Relaxed structures from a DFT study of interstitial H at the intrinsic stacking fault on (111) in Si (Fd-3m)

They can include metastable forms, forms that only their symmetry keeps from distorting, and reference structures, such as a clean host or a free molecule. Many lattices were held, and may come from another functional. Learned potentials proposed many of the starting structures, and made any amorphous part.

A periodic cell with the fault and a point defect at one site (1 H and 192 Si atoms, charge +1), relaxed in r2SCAN:
193
Lattice="11.54 -6.6626 0 0 13.3252 0 0 0 25.1684" pbc="T T T"
Si 0.002 0.382 0.117
Si 5.769 -3.321 2.34
Si 9.609 -3.315 2.347
Si 3.855 0.012 2.345
Si 7.693 0.009 2.342
Si 1.932 3.348 2.347
Si 5.772 3.341 2.34
Si 9.624 3.334 2.35
Si 0.001 6.664 2.341
Si 3.849 6.672 2.342
Si 7.686 6.675 2.345
Si 1.917 9.996 2.349
Si 0.001 0.036 2.424
Si 7.69 -4.431 3.13
Si 1.939 -1.104 3.126
Si 5.774 -1.103 3.13
Si 9.615 -1.097 3.132
Si 3.851 2.231 3.13
Si 7.692 2.23 3.129
Si 1.927 5.566 3.132
Si 5.768 5.559 3.13
Si 9.603 5.559 3.127
Si 0.001 8.881 3.132
Si 3.85 8.893 3.129
Si 0.001 2.27 3.159
Si 7.693 -4.434 5.484
Si 1.924 -1.106 5.484
Si 5.771 -1.103 5.484
Si 9.616 -1.101 5.486
Si 0.001 2.24 5.508
Si 3.849 2.229 5.484
Si 7.694 2.228 5.484
Si 1.926 5.562 5.486
Si 5.77 5.559 5.484
Si 9.617 5.557 5.484
Si 0.001 8.888 5.487
Si 3.847 8.891 5.484
Si 9.615 -5.545 6.266
Si 3.849 -2.214 6.267
Si 7.694 -2.214 6.267
Si 1.927 1.117 6.266
Si 5.771 1.117 6.266
Si 9.616 1.118 6.269
Si 3.848 4.449 6.267
Si 7.693 4.448 6.267
Si 0.001 4.461 6.277
Si 1.925 7.781 6.269
Si 5.77 7.78 6.266
Si 0.001 11.11 6.265
Si 9.616 -5.549 8.619
Si 3.847 -2.216 8.62
Si 7.694 -2.216 8.62
Si 1.925 1.114 8.619
Si 5.771 1.116 8.619
Si 9.617 1.116 8.621
Si 3.847 4.447 8.62
Si 7.694 4.447 8.62
Si 0 4.451 8.627
Si 1.924 7.779 8.621
Si 5.77 7.778 8.619
Si 0 11.108 8.619
Si 5.771 -3.327 9.405
Si 9.617 -3.327 9.405
Si 0.001 0.004 9.404
Si 3.848 0.005 9.406
Si 7.694 0.005 9.406
Si 1.925 3.335 9.405
Si 5.771 3.336 9.405
Si 9.617 3.337 9.406
Si 0.001 6.671 9.41
Si 3.848 6.667 9.406
Si 7.693 6.667 9.406
Si 1.924 9.999 9.406
Si 5.771 -3.329 11.776
Si 9.616 -3.33 11.776
Si 0.001 0.002 11.776
Si 3.848 0.002 11.777
Si 7.694 0.002 11.777
Si 1.925 3.333 11.775
Si 5.771 3.334 11.776
Si 9.618 3.334 11.777
Si 0.001 6.666 11.78
Si 3.848 6.665 11.777
Si 7.694 6.665 11.777
Si 1.924 9.997 11.777
Si 9.617 -5.551 12.566
Si 3.847 -2.219 12.566
Si 7.694 -2.219 12.565
Si 1.924 1.112 12.565
Si 5.77 1.113 12.566
Si 9.616 1.113 12.567
Si 0 4.442 12.562
Si 3.847 4.444 12.565
Si 7.694 4.444 12.565
Si 1.925 7.776 12.567
Si 5.771 7.775 12.566
Si 0.001 11.107 12.566
Si 9.617 -5.553 14.937
Si 3.848 -2.221 14.936
Si 7.694 -2.221 14.936
Si 1.924 1.109 14.937
Si 5.77 1.11 14.937
Si 9.617 1.111 14.937
Si 0.001 4.438 14.932
Si 3.847 4.441 14.936
Si 7.693 4.441 14.936
Si 1.925 7.773 14.937
Si 5.771 7.773 14.937
Si 0.001 11.104 14.938
Si 5.771 -3.332 15.723
Si 9.617 -3.332 15.721
Si 0.001 0 15.724
Si 3.847 -0.001 15.723
Si 7.694 -0.001 15.722
Si 1.924 3.33 15.721
Si 5.77 3.331 15.723
Si 9.617 3.332 15.723
Si 0.001 6.658 15.715
Si 3.848 6.662 15.722
Si 7.695 6.662 15.722
Si 1.925 9.995 15.723
Si 9.616 -3.335 18.074
Si 0.001 -0.001 18.077
Si 3.848 -0.002 18.076
Si 7.693 -0.003 18.075
Si 1.925 3.328 18.074
Si 5.77 3.329 18.076
Si 9.615 3.329 18.076
Si 0 6.648 18.065
Si 3.847 6.66 18.075
Si 7.692 6.66 18.076
Si 1.926 9.991 18.076
Si 5.771 9.992 18.076
Si 0 8.868 18.834
Si 1.924 -1.111 18.858
Si 5.771 -1.113 18.858
Si 9.616 -1.115 18.856
Si 0.001 2.221 18.856
Si 3.847 2.218 18.858
Si 7.692 2.218 18.858
Si 1.925 5.547 18.855
Si 5.77 5.55 18.858
Si 9.617 5.551 18.858
Si 3.849 8.88 18.858
Si 7.694 8.88 18.858
Si 1.938 -1.113 21.216
Si 5.774 -1.113 21.212
Si 9.614 -1.119 21.21
Si 0.001 2.228 21.21
Si 3.85 2.216 21.213
Si 7.69 2.214 21.212
Si 1.927 5.543 21.21
Si 5.767 5.55 21.212
Si 9.603 5.55 21.215
Si 0 8.838 21.183
Si 3.851 8.877 21.212
Si 7.691 8.879 21.213
Si 0 11.072 21.918
Si 9.624 -5.549 21.993
Si 7.693 -2.226 22
Si 1.917 1.113 21.993
Si 5.769 1.105 22.003
Si 9.609 1.099 21.995
Si 0.001 4.445 22.002
Si 3.849 4.436 22
Si 7.686 4.434 21.997
Si 1.932 7.761 21.995
Si 5.772 7.768 22.002
Si 3.855 11.097 21.997
Si 0 10.724 24.224
Si 9.558 -5.49 24.347
Si 3.853 -2.215 24.349
Si 1.984 1.176 24.347
Si 7.686 4.448 24.348
Si 1.94 7.728 24.35
Si 7.675 -2.21 24.355
Si 5.769 1.114 24.357
Si 9.603 1.069 24.351
Si 0 4.449 24.356
Si 3.868 4.453 24.355
Si 5.773 7.778 24.357
H 0.026 12.217 24.751
Si 5.768 -3.33 25.154
Si 9.603 -3.285 25.16
Si 3.854 -0.001 25.162
Si 7.676 -0.006 25.156
Si 5.773 3.331 25.154
Si 9.558 3.275 25.164
Si 1.94 3.381 25.16
Si 0.001 6.66 25.155
Si 3.868 6.656 25.156
Si 7.687 6.662 25.162
Si 1.983 9.933 25.163

A periodic cell with the fault and a point defect at one site (1 H and 192 Si atoms, charge +1), relaxed in r2SCAN:
193
Lattice="11.54 -6.6626 0 0 13.3252 0 0 0 25.1684" pbc="T T T"
H 0.018 0.037 1.157
Si 5.767 -3.327 2.334
Si 9.605 -3.329 2.337
Si 3.855 0.015 2.336
Si 7.695 0.002 2.335
Si 1.939 3.333 2.337
Si 5.776 3.336 2.334
Si 9.625 3.321 2.336
Si 0.002 6.66 2.335
Si 3.848 6.665 2.335
Si 7.687 6.678 2.336
Si 1.918 9.984 2.337
Si 0.002 0.003 2.74
Si 7.687 -4.435 3.132
Si 5.773 -1.108 3.125
Si 9.618 -1.107 3.125
Si 3.856 2.228 3.132
Si 7.694 2.222 3.125
Si 1.926 5.556 3.125
Si 5.77 5.554 3.125
Si 0.002 8.877 3.132
Si 3.85 8.884 3.125
Si 1.986 -1.143 3.18
Si 0.002 2.293 3.184
Si 9.559 5.52 3.178
Si 7.691 -4.437 5.486
Si 1.939 -1.116 5.532
Si 5.772 -1.107 5.481
Si 9.616 -1.108 5.482
Si 0.001 2.241 5.534
Si 3.851 2.225 5.487
Si 7.695 2.222 5.482
Si 9.604 5.547 5.53
Si 1.926 5.555 5.482
Si 5.77 5.556 5.482
Si 0.001 8.881 5.487
Si 3.847 8.884 5.482
Si 9.61 -5.545 6.28
Si 3.865 -2.228 6.287
Si 7.694 -2.216 6.268
Si 1.932 1.117 6.281
Si 5.773 1.112 6.268
Si 9.616 1.112 6.268
Si 3.848 4.446 6.268
Si 7.678 4.435 6.286
Si 0.001 4.465 6.288
Si 1.926 7.774 6.268
Si 5.77 7.775 6.268
Si 0.001 11.098 6.28
Si 9.614 -5.549 8.631
Si 3.852 -2.222 8.635
Si 7.693 -2.218 8.621
Si 1.925 1.113 8.631
Si 5.771 1.112 8.621
Si 9.616 1.111 8.621
Si 3.847 4.444 8.621
Si 7.688 4.44 8.634
Si 0 4.45 8.636
Si 1.924 7.774 8.621
Si 5.769 7.775 8.621
Si 0 11.103 8.631
Si 5.775 -3.332 9.414
Si 9.615 -3.327 9.411
Si 0 0.002 9.41
Si 3.85 0.002 9.412
Si 7.693 0.002 9.408
Si 1.925 3.336 9.412
Si 5.765 3.331 9.413
Si 9.615 3.331 9.411
Si 0 6.67 9.414
Si 3.847 6.664 9.408
Si 7.69 6.664 9.411
Si 1.925 9.993 9.411
Si 5.771 -3.331 11.782
Si 9.615 -3.329 11.781
Si -0.001 0.002 11.781
Si 3.847 0.002 11.781
Si 7.693 0.002 11.779
Si 1.923 3.333 11.781
Si 5.767 3.332 11.782
Si 9.616 3.332 11.781
Si -0.001 6.666 11.783
Si 3.846 6.664 11.779
Si 7.691 6.664 11.781
Si 1.923 9.995 11.781
Si 9.615 -5.551 12.569
Si 3.846 -2.22 12.567
Si 7.692 -2.218 12.569
Si 11.539 -2.219 12.567
Si 1.923 1.112 12.569
Si 5.77 1.111 12.57
Si 9.614 1.112 12.57
Si 3.845 4.444 12.57
Si 7.692 4.443 12.567
Si 1.923 7.774 12.57
Si 5.768 7.774 12.57
Si -0.001 11.105 12.569
Si 9.615 -5.55 14.939
Si 3.845 -2.219 14.936
Si 7.692 -2.219 14.939
Si 1.923 1.112 14.939
Si 5.77 1.112 14.939
Si 9.615 1.111 14.939
Si -0.001 4.443 14.936
Si 3.846 4.444 14.939
Si 7.693 4.443 14.936
Si 1.923 7.774 14.939
Si 5.768 7.774 14.939
Si -0.001 11.105 14.939
Si 5.767 -3.329 15.721
Si 9.616 -3.329 15.722
Si -0.001 0.002 15.723
Si 3.847 0.001 15.722
Si 7.693 0.001 15.726
Si 1.923 3.334 15.722
Si 5.771 3.334 15.721
Si 9.615 3.332 15.722
Si -0.001 6.662 15.721
Si 3.846 6.664 15.726
Si 7.692 6.664 15.722
Si 1.923 9.995 15.722
Si 5.765 -3.327 18.071
Si 9.615 -3.327 18.074
Si 0 0.002 18.076
Si 3.85 0.002 18.074
Si 7.693 0.001 18.078
Si 1.925 3.336 18.074
Si 5.775 3.336 18.071
Si 9.615 3.33 18.074
Si -0.001 6.659 18.072
Si 3.846 6.664 18.078
Si 7.69 6.664 18.074
Si 1.924 9.993 18.074
Si 7.688 -4.437 18.845
Si 1.926 -1.11 18.85
Si 0 2.226 18.85
Si 3.852 2.226 18.845
Si 0 8.88 18.846
Si 5.771 -1.109 18.86
Si 9.616 -1.108 18.86
Si 7.693 2.222 18.86
Si 1.924 5.555 18.86
Si 5.769 5.554 18.86
Si 9.614 5.553 18.85
Si 3.847 8.884 18.86
Si 7.677 -4.43 21.195
Si 1.932 -1.113 21.202
Si 5.772 -1.108 21.215
Si 9.616 -1.107 21.215
Si 0.001 2.232 21.202
Si 3.866 2.234 21.194
Si 7.694 2.221 21.215
Si 9.61 5.55 21.203
Si 1.926 5.555 21.215
Si 5.769 5.555 21.215
Si 0.001 8.866 21.196
Si 3.847 8.884 21.215
Si 1.94 1.122 21.948
Si 9.603 -5.542 21.95
Si 3.852 -2.221 21.997
Si 7.695 -2.217 22.001
Si 5.772 1.111 22.001
Si 9.616 1.112 22.001
Si 0.001 4.448 21.997
Si 3.847 4.445 22.001
Si 7.691 4.442 21.997
Si 1.926 7.775 22.002
Si 5.77 7.774 22.001
Si 0.001 11.091 21.953
Si 9.557 -5.515 24.302
Si 1.986 1.148 24.299
Si 0.001 11.037 24.305
Si 3.856 -2.223 24.351
Si 7.694 -2.218 24.358
Si 5.773 1.113 24.358
Si 9.617 1.111 24.358
Si 3.849 4.445 24.358
Si 7.687 4.439 24.351
Si 0.002 4.453 24.351
Si 1.925 7.774 24.358
Si 5.769 7.776 24.358
Si 0.002 0.003 24.741
Si 5.776 -3.332 25.149
Si 9.626 -3.317 25.147
Si 3.855 -0.009 25.146
Si 7.695 0.002 25.148
Si 1.918 3.345 25.147
Si 5.768 3.331 25.149
Si 9.603 3.333 25.147
Si 0.002 6.67 25.149
Si 3.848 6.665 25.148
Si 7.687 6.653 25.147
Si 1.94 9.996 25.148

A periodic cell with the fault and a point defect at one site (1 H and 192 Si atoms, charge +1), relaxed in r2SCAN:
193
Lattice="11.54 -6.6626 0 0 13.3252 0 0 0 25.1684" pbc="T T T"
Si 5.771 -3.331 2.326
Si 9.6 -3.319 2.306
Si 3.856 -0.003 2.315
Si 7.696 0.003 2.327
Si 1.925 3.342 2.314
Si 5.789 3.343 2.306
Si 9.618 3.331 2.326
Si 0 6.665 2.327
Si 3.849 6.665 2.327
Si 7.693 6.665 2.327
Si 11.533 6.66 2.315
Si 1.925 9.978 2.309
Si 7.693 -4.441 3.112
Si 11.526 -4.431 3.061
Si 5.775 -1.111 3.109
Si 9.619 -1.107 3.113
Si 3.863 2.232 3.061
Si 7.696 2.222 3.113
Si 1.925 5.558 3.11
Si 5.771 5.555 3.114
Si 9.614 5.552 3.109
Si 0 8.885 3.113
Si 3.849 8.885 3.113
Si 1.925 12.203 3.068
Si 11.481 -4.405 5.412
Si 3.908 2.257 5.412
Si 1.924 12.147 5.423
Si 7.693 -4.439 5.469
Si 5.779 -1.113 5.464
Si 9.617 -1.108 5.47
Si 7.696 2.223 5.469
Si 9.609 5.55 5.464
Si 1.925 5.562 5.464
Si 5.772 5.554 5.471
Si 0.001 8.883 5.469
Si 3.848 8.883 5.469
Si 1.924 1.113 5.857
Si 3.864 -2.221 6.259
Si 7.699 -2.222 6.261
Si 5.779 1.101 6.258
Si 9.618 1.112 6.258
Si 7.69 4.441 6.261
Si 11.526 4.442 6.259
Si 0.009 4.455 6.259
Si 3.841 4.455 6.259
Si 1.925 7.779 6.261
Si 5.771 7.775 6.258
Si 9.61 7.764 6.257
H 1.924 1.193 7.44
Si 9.609 -5.538 8.613
Si 7.69 -2.217 8.614
Si 11.528 -2.22 8.616
Si 5.779 1.125 8.614
Si 9.618 1.112 8.611
Si 3.861 4.442 8.616
Si 7.698 4.445 8.614
Si 1.924 7.769 8.614
Si 5.771 7.774 8.611
Si 0.007 11.092 8.615
Si 3.841 11.092 8.615
Si 1.924 1.113 9.02
Si 5.772 -3.333 9.407
Si 9.61 -3.325 9.416
Si 7.697 0.002 9.407
Si 5.778 3.337 9.416
Si 9.617 3.33 9.407
Si -0.001 6.665 9.407
Si 3.85 6.665 9.407
Si 7.693 6.665 9.407
Si 1.924 9.986 9.415
Si 3.91 -0.034 9.458
Si 1.924 3.405 9.47
Si 11.48 6.629 9.458
Si 5.772 -3.331 11.78
Si 9.617 -3.329 11.787
Si 3.862 -0.007 11.826
Si 7.696 0.001 11.78
Si 5.772 3.334 11.788
Si 9.616 3.332 11.78
Si 1.924 3.353 11.835
Si 0 6.666 11.78
Si 3.848 6.666 11.78
Si 7.693 6.664 11.78
Si 11.526 6.656 11.826
Si 1.924 9.994 11.787
Si 9.605 -5.545 12.588
Si 7.692 -2.218 12.574
Si 11.528 -2.209 12.591
Si 1.924 1.112 12.587
Si 5.784 1.117 12.588
Si 9.617 1.112 12.572
Si 7.696 4.444 12.575
Si 11.539 4.43 12.588
Si 3.86 4.453 12.591
Si 1.924 7.772 12.574
Si 5.771 7.775 12.572
Si 3.849 11.092 12.588
Si 7.693 -2.219 14.946
Si 9.617 1.111 14.944
Si 7.695 4.443 14.947
Si 1.924 7.772 14.946
Si 5.771 7.774 14.944
Si 9.613 -5.549 14.957
Si 11.536 -2.217 14.959
Si 1.924 1.111 14.959
Si 5.775 1.113 14.957
Si 3.852 4.446 14.959
Si 0 11.101 14.956
Si 3.848 11.1 14.956
Si 5.773 -3.332 15.735
Si 9.614 -3.329 15.739
Si 3.85 -0.001 15.736
Si 7.697 0 15.735
Si 1.924 3.335 15.736
Si 5.774 3.334 15.74
Si 9.615 3.33 15.735
Si 0 6.667 15.736
Si 3.848 6.667 15.736
Si 7.691 6.663 15.735
Si 11.538 6.662 15.736
Si 1.924 9.991 15.738
Si 5.771 -3.332 18.087
Si 9.616 -3.331 18.091
Si 0 0 18.088
Si 3.847 0 18.088
Si 7.695 0 18.087
Si 1.923 3.332 18.088
Si 5.771 3.332 18.091
Si 9.616 3.33 18.087
Si 0 6.664 18.088
Si 3.847 6.664 18.088
Si 7.692 6.663 18.087
Si 1.924 9.993 18.09
Si 7.693 -4.442 18.869
Si 1.924 -1.111 18.868
Si 5.771 -1.11 18.865
Si 9.617 -1.109 18.869
Si 0 2.221 18.868
Si 3.847 2.221 18.868
Si 7.694 2.22 18.869
Si 1.924 5.553 18.866
Si 5.77 5.553 18.869
Si 9.616 5.552 18.865
Si -0.001 8.884 18.869
Si 3.848 8.884 18.869
Si 7.692 -4.442 21.222
Si 1.924 -1.111 21.222
Si 5.769 -1.11 21.218
Si 9.616 -1.11 21.222
Si 0 2.221 21.222
Si 3.847 2.221 21.222
Si 7.695 2.221 21.222
Si 1.923 5.552 21.219
Si 5.771 5.553 21.222
Si 9.618 5.553 21.218
Si 0 8.883 21.222
Si 3.847 8.883 21.222
Si 9.616 -5.552 22.001
Si 3.847 -2.221 22.001
Si 7.691 -2.22 21.999
Si 1.924 1.111 22.002
Si 5.771 1.11 22.001
Si 9.617 1.111 22.005
Si 0 4.443 22.001
Si 3.847 4.443 22.001
Si 7.696 4.443 21.999
Si 1.924 7.771 22
Si 5.77 7.773 22.004
Si 0 11.104 22.001
Si 9.614 -5.551 24.354
Si 3.848 -2.222 24.354
Si 7.688 -2.217 24.351
Si 11.539 -2.218 24.354
Si 1.924 1.111 24.356
Si 5.774 1.111 24.354
Si 9.617 1.111 24.358
Si 3.849 4.445 24.354
Si 7.699 4.445 24.351
Si 1.924 7.769 24.353
Si 5.77 7.774 24.358
Si -0.001 11.103 24.354
Si 11.539 -6.663 25.131
Si 5.77 -3.331 25.14
Si 9.612 -3.327 25.125
Si 3.85 0 25.131
Si 7.695 0.001 25.14
Si 1.924 3.335 25.13
Si 5.777 3.336 25.125
Si 9.618 3.331 25.14
Si 0 6.664 25.141
Si 3.848 6.664 25.14
Si 7.693 6.664 25.14
Si 1.924 9.99 25.127

A periodic cell with the fault and a point defect at one site (1 H and 192 Si atoms, charge +1), relaxed in r2SCAN:
193
Lattice="11.54 -6.6626 0 0 13.3252 0 0 0 25.1684" pbc="T T T"
Si 5.775 -3.328 2.328
Si 9.621 -3.326 2.328
Si 0.004 0.003 2.33
Si 3.854 0.002 2.329
Si 7.699 0.004 2.327
Si 1.927 3.337 2.329
Si 5.785 3.341 2.318
Si 9.623 3.334 2.326
Si 0.005 6.666 2.328
Si 3.852 6.666 2.327
Si 7.699 6.668 2.326
Si 1.93 9.996 2.328
Si 7.699 -4.437 3.11
Si 1.928 -1.107 3.111
Si 5.777 -1.108 3.112
Si 9.622 -1.106 3.111
Si 0.004 2.224 3.112
Si 3.862 2.231 3.089
Si 7.701 2.225 3.109
Si 1.929 5.558 3.112
Si 5.778 5.559 3.109
Si 9.62 5.555 3.109
Si 0.006 8.887 3.11
Si 3.853 8.886 3.11
Si 3.888 2.247 5.439
Si 7.699 -4.433 5.465
Si 11.537 -4.425 5.47
Si 1.936 -1.118 5.469
Si 5.781 -1.107 5.467
Si 9.621 -1.102 5.465
Si 7.706 2.227 5.464
Si 1.93 5.563 5.466
Si 5.78 5.564 5.463
Si 9.613 5.552 5.463
Si 0.009 8.887 5.465
Si 3.853 8.886 5.464
Si 9.619 -5.555 6.245
Si 3.861 -2.22 6.25
Si 1.952 1.129 6.176
Si 5.788 1.114 6.248
Si 11.538 4.449 6.242
Si 0.006 4.456 6.249
Si 3.857 4.46 6.247
Si 7.703 -2.215 6.256
Si 9.625 1.116 6.253
Si 7.694 4.445 6.255
Si 1.931 7.782 6.255
Si 5.777 7.781 6.253
Si 2.261 1.31 8.48
Si 7.697 -2.219 8.609
Si 11.534 -2.214 8.599
Si 5.818 1.123 8.601
Si 9.622 1.096 8.606
Si 7.692 4.443 8.609
Si 11.524 4.368 8.593
Si 3.885 4.487 8.6
Si 1.921 7.778 8.609
Si 5.754 7.793 8.605
Si 9.532 7.796 8.596
Si 3.848 11.098 8.6
H 0.939 0.621 9.033
Si 5.775 -3.322 9.409
Si 9.619 -3.324 9.419
Si 3.931 -0.021 9.418
Si 7.714 -0.007 9.411
Si 5.777 3.338 9.41
Si 9.592 3.303 9.415
Si 1.953 3.425 9.415
Si 0.004 6.665 9.408
Si 3.847 6.692 9.411
Si 7.645 6.658 9.416
Si 1.931 9.994 9.42
Si 11.215 6.479 9.535
Si 9.613 -3.33 11.788
Si 3.849 0.001 11.786
Si 7.687 -0.004 11.781
Si 11.534 0.002 11.779
Si 1.924 3.336 11.783
Si 5.769 3.333 11.781
Si 9.605 3.32 11.788
Si 3.838 6.663 11.781
Si 7.674 6.662 11.788
Si 1.921 9.993 11.789
Si 5.767 9.991 11.78
Si 11.495 6.639 11.861
Si 1.914 1.108 12.548
Si 7.686 -2.222 12.577
Si 11.536 -2.218 12.573
Si 5.769 1.115 12.577
Si 9.608 1.102 12.578
Si 3.848 4.442 12.576
Si 7.688 4.441 12.579
Si 11.529 4.409 12.602
Si 1.917 7.771 12.576
Si 5.755 7.773 12.579
Si 9.58 7.783 12.602
Si 3.846 11.102 12.574
Si 7.688 -2.222 14.948
Si 11.537 -2.222 14.945
Si 1.913 1.106 14.932
Si 5.766 1.11 14.948
Si 9.611 1.105 14.949
Si 3.844 4.44 14.948
Si 1.918 7.77 14.948
Si 5.762 7.772 14.95
Si 3.843 11.103 14.946
Si 7.689 4.44 14.951
Si 11.533 4.43 14.968
Si 9.602 7.774 14.967
Si 9.612 -3.327 15.739
Si 3.84 0 15.727
Si 7.688 -0.003 15.735
Si 11.536 -0.002 15.734
Si 1.919 3.327 15.726
Si 5.766 3.33 15.736
Si 9.607 3.324 15.742
Si 3.841 6.66 15.735
Si 7.681 6.659 15.742
Si 11.532 6.659 15.733
Si 1.924 9.989 15.739
Si 5.766 9.992 15.735
Si 9.615 -3.331 18.091
Si 3.842 -0.001 18.083
Si 7.69 -0.003 18.088
Si 11.537 -0.003 18.087
Si 1.921 3.326 18.082
Si 5.767 3.329 18.089
Si 9.612 3.327 18.093
Si 3.844 6.66 18.088
Si 7.688 6.66 18.093
Si 11.538 6.661 18.087
Si 1.923 9.991 18.091
Si 5.767 9.992 18.088
Si 11.538 -4.443 18.868
Si 5.766 -1.112 18.867
Si 9.614 -1.111 18.871
Si 3.844 2.218 18.868
Si 7.689 2.217 18.872
Si 11.539 2.218 18.869
Si 1.921 5.548 18.866
Si 5.766 5.549 18.872
Si 9.615 5.55 18.868
Si 3.846 8.88 18.871
Si 7.691 8.882 18.869
Si 1.921 12.213 18.869
Si 7.694 -4.442 21.224
Si 1.924 -1.111 21.224
Si 5.769 -1.112 21.222
Si 9.617 -1.111 21.225
Si 0.001 2.22 21.223
Si 3.846 2.219 21.223
Si 7.693 2.219 21.226
Si 1.923 5.55 21.222
Si 5.769 5.55 21.226
Si 9.618 5.552 21.222
Si 0.001 8.882 21.224
Si 3.848 8.882 21.225
Si 9.618 -5.553 22.005
Si 3.847 -2.222 22.005
Si 7.693 -2.221 22.005
Si 1.924 1.109 22.006
Si 5.77 1.108 22.006
Si 9.618 1.11 22.006
Si 0.001 4.441 22.005
Si 3.846 4.44 22.006
Si 7.695 4.441 22.003
Si 1.924 7.771 22.005
Si 5.771 7.772 22.006
Si 0.001 11.103 22.005
Si 9.62 -5.551 24.359
Si 3.85 -2.221 24.36
Si 7.696 -2.22 24.36
Si 1.926 1.111 24.361
Si 5.773 1.111 24.36
Si 9.62 1.111 24.36
Si 0.003 4.443 24.359
Si 3.849 4.442 24.36
Si 7.699 4.444 24.356
Si 1.927 7.773 24.359
Si 5.774 7.774 24.36
Si 0.004 11.105 24.36
Si 5.774 -3.33 25.142
Si 9.621 -3.33 25.141
Si 0.003 0.001 25.143
Si 3.85 0 25.142
Si 7.697 0.001 25.142
Si 1.925 3.332 25.142
Si 5.777 3.334 25.135
Si 9.621 3.333 25.141
Si 0.004 6.664 25.142
Si 3.851 6.663 25.141
Si 7.698 6.664 25.141
Si 1.927 9.995 25.141
